Relaxed structures: ZrC on AlGaAs2(110)

The contact is strained to fit the semiconductor's face, in one or more orientations, and the learned potential PET-MAD chose the terminations. DFT then relaxed each cell, with the semiconductor's middle held.

A periodic cell with two interfaces (Al36As77C60Ga40Zr72), relaxed in r2SCAN:
285
Lattice="-8.0294 5.6667 0 -4.0147 -11.3334 0 -4.2656 1.7631 46.372" pbc="T T T"
Al -6.022 -8.5 0
As -8.029 -7.089 0
As -4.015 -7.089 0
Al -10.037 -2.833 0
Al -6.022 -2.833 0
Al -2.007 -2.833 0
As -8.029 -1.422 0
As -4.015 -1.422 0
Al -6.022 2.833 0
As -8.029 4.245 0
As -6.022 -9.911 2.007
Ga -12.044 -5.667 2.007
Ga -8.029 -5.667 2.007
Ga -4.015 -5.667 2.007
As -10.037 -4.245 2.007
As -6.022 -4.245 2.007
As -2.007 -4.245 2.007
Ga -8.029 0 2.007
Ga -4.015 0 2.007
As -6.022 1.422 2.007
Al -6.022 -8.5 4.015
As -8.029 -7.089 4.015
As -4.015 -7.089 4.015
Al -10.037 -2.833 4.015
Al -6.022 -2.833 4.015
Al -2.007 -2.833 4.015
As -8.029 -1.422 4.015
As -4.015 -1.422 4.015
Al -6.022 2.833 4.015
As -8.029 4.245 4.015
As -6.022 -9.911 6.022
Ga -12.044 -5.667 6.022
Ga -8.029 -5.667 6.022
Ga -4.015 -5.667 6.022
As -10.037 -4.245 6.022
As -6.022 -4.245 6.022
Ga -8.029 0 6.022
Ga -4.015 0 6.022
As -10.037 1.422 6.022
As -6.022 1.422 6.022
Al -6.042 -8.491 8.029
As -8.05 -7.101 8.001
As -4.02 -7.105 8.012
Al -10.022 -2.817 8.031
Al -5.977 -2.824 8.028
Al -2.019 -2.847 8.046
As -7.993 -1.432 8.012
As -8.033 4.215 8.008
As -3.999 -1.383 8.056
Al -6.028 2.787 8.096
Ga -12.064 -5.616 9.924
Ga -7.994 -5.582 9.908
Ga -4.018 -5.697 10.008
As -10.049 -4.256 10.011
As -5.987 -4.222 10.05
Ga -7.995 -0.061 10.037
As -9.993 1.328 10.027
As -6.021 -9.876 10.061
Ga -4.006 0.03 10.093
As -6.029 1.44 10.217
As -7.939 -6.952 11.878
As -3.949 -1.614 11.927
As -8.09 4.394 11.928
As -8.098 -1.538 11.989
Al -9.914 2.776 11.976
Al -6.12 -8.505 12.096
As -3.917 -7.136 12.119
Al -9.995 -3.042 12.141
Al -6.037 -2.886 12.134
Al -6.005 3.128 12.099
Al -8.481 -0.462 14.148
Ga -7.701 -6.205 14.185
Ga -12.126 -5.978 14.207
Ga -3.727 -5.675 14.243
Ga -3.512 -1.036 14.218
As -6.865 -9.591 14.278
As -9.67 -4.328 14.305
As -5.907 -4.109 14.262
As -9.557 1.908 14.272
Ga -12.479 -2.682 14.468
As -6.063 -0.033 14.539
As -5.992 3.336 14.537
Zr -5.296 -9.953 16.545
Zr -7.962 -8.035 16.464
Zr -10.606 -6.149 16.494
Zr -7.661 -4.692 16.485
Zr -4.61 -3.308 16.509
Zr -10.317 -2.816 16.502
Zr -10.008 0.44 16.534
Zr -6.969 1.858 16.506
Zr -9.649 3.76 16.493
Zr -4.974 -6.581 16.569
Zr -7.271 -1.396 16.587
Zr -4.295 0.023 16.567
C -6.059 -8.191 17.708
C -8.732 -6.282 17.703
C -5.726 -4.82 17.709
C -11.394 -4.381 17.682
C -8.438 -3.001 17.696
C -5.384 -1.575 17.738
C -11.121 -1.089 17.73
C -2.368 -0.168 17.712
C -8.082 0.281 17.734
C -5.085 1.757 17.714
C -10.729 2.222 17.708
C -7.752 3.628 17.684
Zr -6.867 -6.45 19.176
Zr -3.848 -5.034 19.202
Zr -9.527 -4.566 19.178
Zr -6.51 -3.145 19.199
Zr -12.212 -2.675 19.192
Zr -3.497 -1.732 19.189
Zr -9.196 -1.259 19.204
Zr -6.173 0.169 19.212
Zr -3.166 1.585 19.19
Zr -8.861 2.049 19.183
Zr -5.84 3.469 19.167
Zr -8.515 5.337 19.185
C -7.958 -8.015 20.485
C -4.948 -6.6 20.49
C -10.636 -6.125 20.478
C -7.626 -4.711 20.481
C -13.308 -4.242 20.486
C -4.613 -3.295 20.491
C -10.3 -2.827 20.482
C -7.292 -1.405 20.493
C -4.272 0.013 20.49
C -9.967 0.486 20.48
C -6.955 1.899 20.487
C -9.623 3.791 20.492
Zr -6.064 -8.173 21.875
Zr -8.739 -6.287 21.876
Zr -5.73 -4.87 21.878
Zr -11.416 -4.401 21.875
Zr -8.405 -2.983 21.881
Zr -5.392 -1.562 21.883
Zr -11.083 -1.094 21.884
Zr -2.377 -0.149 21.875
Zr -8.065 0.327 21.881
Zr -5.053 1.748 21.877
Zr -10.744 2.216 21.877
Zr -7.731 3.629 21.875
C -6.837 -6.438 23.229
C -9.514 -4.548 23.225
C -6.503 -3.134 23.229
C -12.19 -2.66 23.227
C -3.491 -1.717 23.233
C -9.182 -1.243 23.224
C -6.167 0.173 23.227
C -11.857 0.642 23.227
C -3.156 1.589 23.23
C -8.845 2.063 23.229
C -5.833 3.481 23.224
C -8.51 5.366 23.228
Zr -7.948 -8.005 24.583
Zr -4.941 -6.589 24.575
Zr -10.622 -6.116 24.58
Zr -7.613 -4.705 24.58
Zr -13.302 -4.229 24.577
Zr -4.604 -3.286 24.579
Zr -10.288 -2.818 24.577
Zr -7.276 -1.398 24.58
Zr -4.269 0.02 24.573
Zr -9.954 0.495 24.576
Zr -6.941 1.91 24.577
Zr -9.619 3.801 24.573
C -6.053 -8.164 25.971
C -8.733 -6.278 25.972
C -5.714 -4.862 25.972
C -11.405 -4.387 25.964
C -8.392 -2.975 25.972
C -5.385 -1.553 25.967
C -11.071 -1.076 25.969
C -8.062 0.334 25.959
C -5.049 1.758 25.965
C -10.742 2.216 25.972
C -7.725 3.637 25.974
C -10.394 5.527 25.972
Zr -12.182 -2.647 27.249
Zr -7.167 -9.737 27.265
Zr -9.843 -7.837 27.272
Zr -6.835 -6.423 27.29
Zr -12.514 -5.955 27.264
Zr -9.482 -4.535 27.277
Zr -6.487 -3.124 27.279
Zr -9.166 -1.238 27.252
Zr -6.154 0.184 27.253
Zr -11.861 0.657 27.254
Zr -8.827 2.083 27.26
Zr -11.504 3.966 27.268
C -7.621 -4.707 28.747
C -13.265 -4.251 28.736
C -10.289 -2.785 28.721
C -7.243 -1.403 28.735
C -4.244 0.043 28.7
C -9.628 3.797 28.731
C -7.964 -8.011 28.764
C -10.639 -6.145 28.772
C -4.589 -3.25 28.784
C -12.998 -0.915 28.753
C -9.921 0.481 28.76
C -6.978 1.913 28.755
Zr -11.389 -4.354 29.886
Zr -8.356 -2.94 29.942
Zr -14.05 -2.505 29.934
Zr -5.362 -1.501 29.932
Zr -11.098 -1.082 29.905
Zr -8.065 0.312 29.89
Zr -5.076 1.755 29.885
Zr -10.692 2.219 29.911
Zr -10.415 5.53 29.943
Zr -8.736 -6.291 29.986
Zr -5.757 -4.831 29.971
Zr -7.734 3.673 29.986
As -6.783 -6.595 31.914
Ga -12.734 -5.13 32.138
As -6.415 -2.742 32.128
As -12.109 -2.646 32.054
As -9.672 -1.785 32.077
As -5.969 3.306 32.111
Ga -3.807 0.957 32.159
Ga -12.165 1.363 32.206
Ga -8.36 1.915 32.202
As -10.437 3.64 32.178
Ga -8.534 -4.501 32.256
Al -6.291 -1.15 34.14
Al -10.222 -6.884 34.304
Al -6.306 -6.521 34.301
Al -10.152 -0.927 34.324
As -8.166 0.512 34.269
As -4.262 0.234 34.423
As -12.217 0.382 34.417
As -12.29 -5.574 34.461
As -8.399 -5.268 34.548
Al -10.328 4.479 34.5
As -14.3 -2.478 36.198
Ga -12.283 -3.883 36.253
As -10.299 -2.412 36.291
As -6.289 -2.445 36.281
Ga -8.2 1.732 36.391
Ga -4.25 1.747 36.352
Ga -12.321 1.779 36.408
As -10.264 3.068 36.443
As -6.23 3.156 36.378
Ga -8.32 -3.808 36.451
Al -10.283 -6.715 38.345
As -12.28 -5.281 38.311
Al -14.313 -1.11 38.294
Al -10.309 -1.057 38.339
Al -6.249 -1.074 38.328
As -8.27 -5.323 38.368
As -12.331 0.325 38.37
As -8.268 0.307 38.371
As -4.236 0.335 38.356
Al -10.251 4.605 38.351
Ga -12.295 -3.904 40.35
Ga -8.28 -3.904 40.35
As -14.302 -2.481 40.35
As -10.288 -2.481 40.35
As -6.273 -2.481 40.35
Ga -12.295 1.763 40.35
Ga -8.28 1.763 40.35
Ga -4.266 1.763 40.35
As -10.288 3.185 40.35
As -6.273 3.185 40.35
Al -10.288 -6.737 42.357
As -12.295 -5.326 42.357
As -8.28 -5.326 42.357
Al -14.302 -1.07 42.357
Al -10.288 -1.07 42.357
Al -6.273 -1.07 42.357
As -12.295 0.341 42.357
As -8.28 0.341 42.357
Al -10.288 4.597 42.357
As -12.295 6.008 42.357
Ga -12.295 -3.904 44.365
Ga -8.28 -3.904 44.365
As -14.302 -2.481 44.365
As -10.288 -2.481 44.365
As -6.273 -2.481 44.365
Ga -12.295 1.763 44.365
Ga -8.28 1.763 44.365
Ga -4.266 1.763 44.365
As -10.288 3.185 44.365
As -6.273 3.185 44.365

A periodic cell with two interfaces (Al28As62C40Ga32Zr51), relaxed in r2SCAN:
213
Lattice="0 5.6667 0 -16.0587 0 0 0.8048 0.9699 43.6437" pbc="T T T"
Al -14.051 2.833 0
Al -10.037 2.833 0
Al -6.022 2.833 0
Al -2.007 2.833 0
As -12.044 4.245 0
As -8.029 4.245 0
As -4.015 4.245 0
As 0 4.245 0
As -14.051 1.422 2.007
As -10.037 1.422 2.007
As -6.022 1.422 2.007
As -2.007 1.422 2.007
Ga -12.044 5.667 2.007
Ga -8.029 5.667 2.007
Ga -4.015 5.667 2.007
Ga 0 5.667 2.007
Al -14.051 2.833 4.015
Al -10.037 2.833 4.015
Al -6.022 2.833 4.015
Al -2.007 2.833 4.015
As -12.044 4.245 4.015
As -8.029 4.245 4.015
As -4.015 4.245 4.015
As 0 4.245 4.015
As -14.051 1.422 6.022
As -10.037 1.422 6.022
As -6.022 1.422 6.022
As -2.007 1.422 6.022
Ga -12.044 5.667 6.022
Ga -8.029 5.667 6.022
Ga -4.015 5.667 6.022
Ga 0 5.667 6.022
Al -14.071 2.827 8.044
Al -6 2.828 8.045
Al -10.035 2.852 7.999
As -12.061 4.228 7.989
As -8.009 4.228 7.991
As -0.014 4.249 8.03
As -3.999 4.251 8.032
Al -2.007 2.819 8.087
As -10.034 1.372 9.936
Ga -12.055 5.69 9.935
Ga -8.014 5.69 9.937
Ga -4.015 5.69 10.021
Ga 0.002 5.683 10.021
As -14.056 1.414 10.071
As -6.016 1.42 10.076
As -2.004 1.437 10.199
As -12.007 4.19 11.829
As -8.056 4.202 11.842
Al -10.027 2.79 11.885
As -4.023 4.168 11.949
As 0.02 4.173 11.954
Al -13.982 2.758 12.138
Al -6.085 2.767 12.144
Al -2.007 2.598 12.467
Zr -2.006 5.366 13.605
As -9.947 1.759 14.143
Ga -11.847 4.885 14.115
Ga -8.304 4.919 14.12
As -12.967 1.731 14.167
As -7.084 1.707 14.176
As -3.831 1.69 14.209
As -0.21 1.702 14.203
Ga -15.164 4.835 14.184
Ga -4.867 4.786 14.2
Zr -2.013 2.866 16.225
Zr -14.857 2.861 16.285
Zr -11.625 2.886 16.289
Zr -8.428 2.887 16.317
Zr -5.213 2.851 16.318
Zr -13.289 5.697 16.345
Zr -10.03 5.708 16.335
Zr -6.776 5.689 16.368
Zr -3.58 5.699 16.418
Zr -0.441 5.701 16.402
C -11.64 0.989 17.518
C -8.418 0.985 17.535
C -13.238 3.804 17.528
C -10.024 3.822 17.54
C -0.41 3.783 17.541
C -14.856 0.999 17.564
C -5.218 0.986 17.59
C -2.011 1.024 17.581
C -6.82 3.801 17.557
C -3.613 3.781 17.559
Zr -13.247 1.935 19.006
Zr -10.024 1.936 19.023
Zr -6.816 1.926 19.05
Zr -0.406 1.937 19.026
Zr -14.863 4.759 19.02
Zr -11.637 4.769 19.011
Zr -8.417 4.765 19.039
Zr -3.615 1.931 19.053
Zr -2.012 4.74 19.052
Zr -5.21 4.75 19.062
C -14.857 2.887 20.332
C -11.633 2.885 20.315
C -8.418 2.878 20.346
C -13.243 5.715 20.328
C -10.022 5.713 20.338
C -5.216 2.876 20.382
C -2.015 2.88 20.365
C -6.817 5.705 20.373
C -3.616 5.705 20.379
C -0.409 5.71 20.35
Zr -14.86 0.997 21.709
Zr -11.629 0.999 21.704
Zr -13.243 3.833 21.7
Zr -10.018 3.83 21.727
Zr -0.412 3.827 21.732
Zr -8.413 0.996 21.75
Zr -5.216 0.988 21.785
Zr -2.018 0.992 21.756
Zr -6.813 3.826 21.776
Zr -3.621 3.823 21.78
C -10.016 1.943 23.108
C -0.413 1.943 23.115
C -13.245 1.951 23.074
C -14.862 4.78 23.086
C -11.626 4.78 23.079
C -8.414 4.774 23.146
C -6.811 1.94 23.168
C -3.621 1.94 23.173
C -5.215 4.78 23.176
C -2.018 4.773 23.154
Zr -14.857 2.903 24.383
Zr -11.627 2.903 24.38
Zr -13.241 5.725 24.366
Zr -10.021 5.723 24.425
Zr -0.408 5.722 24.425
Zr -8.418 2.898 24.47
Zr -5.218 2.89 24.525
Zr -2.012 2.898 24.471
Zr -6.817 5.728 24.511
Zr -3.619 5.728 24.511
C -14.833 0.993 25.843
C -11.654 0.993 25.837
C -13.244 3.869 25.825
C -10.033 3.834 25.909
C -0.398 3.833 25.912
C -8.463 1.019 25.974
C -5.214 1.019 26.034
C -1.968 1.018 25.977
C -6.814 3.856 26.014
C -3.617 3.856 26.017
Zr -13.242 1.948 26.965
Zr -10.072 1.943 27.081
Zr -0.359 1.941 27.081
Zr -14.826 4.802 27.074
Zr -11.66 4.803 27.067
Zr -6.847 1.981 27.229
Zr -3.587 1.978 27.229
Zr -8.472 4.772 27.211
Zr -5.217 4.786 27.244
Zr -1.954 4.774 27.21
As -13.253 6.01 29.146
As -13.227 3.497 29.166
As -5.204 2.709 29.304
As -8.96 2.853 29.341
As -1.439 2.876 29.338
Ga -10.194 5.898 29.388
Ga -0.246 5.9 29.388
Ga -3.066 6.033 29.489
Ga -7.387 6.05 29.492
Al -5.218 3.735 31.549
Al -13.245 4.054 31.55
As -15.446 5.218 31.644
As -11.044 5.216 31.644
Al -9.099 3.753 31.655
Al -1.329 3.752 31.659
As -7.151 5.198 31.74
As -3.282 5.193 31.743
As -13.245 2.427 33.473
Ga -15.292 1.011 33.593
Ga -11.198 1.012 33.592
As -9.176 2.362 33.646
As -5.218 2.391 33.613
As -1.256 2.361 33.648
Ga -7.183 0.962 33.699
Ga -3.252 0.964 33.698
Al -13.246 3.781 35.564
Al -9.242 3.818 35.618
Al -5.217 3.797 35.622
Al -1.191 3.818 35.618
As -15.236 5.23 35.595
As -11.256 5.23 35.594
As -7.219 5.194 35.66
As -3.215 5.194 35.659
Ga -15.254 0.97 37.622
Ga -11.239 0.97 37.622
Ga -7.225 0.97 37.622
Ga -3.21 0.97 37.622
As -13.247 2.392 37.622
As -9.232 2.392 37.622
As -5.217 2.392 37.622
As -1.202 2.392 37.622
Al -13.247 3.803 39.629
Al -9.232 3.803 39.629
Al -5.217 3.803 39.629
Al -1.202 3.803 39.629
As -15.254 5.215 39.629
As -11.239 5.215 39.629
As -7.225 5.215 39.629
As -3.21 5.215 39.629
Ga -15.254 0.97 41.636
Ga -11.239 0.97 41.636
Ga -7.225 0.97 41.636
Ga -3.21 0.97 41.636
As -13.247 2.392 41.636
As -9.232 2.392 41.636
As -5.217 2.392 41.636
As -1.202 2.392 41.636
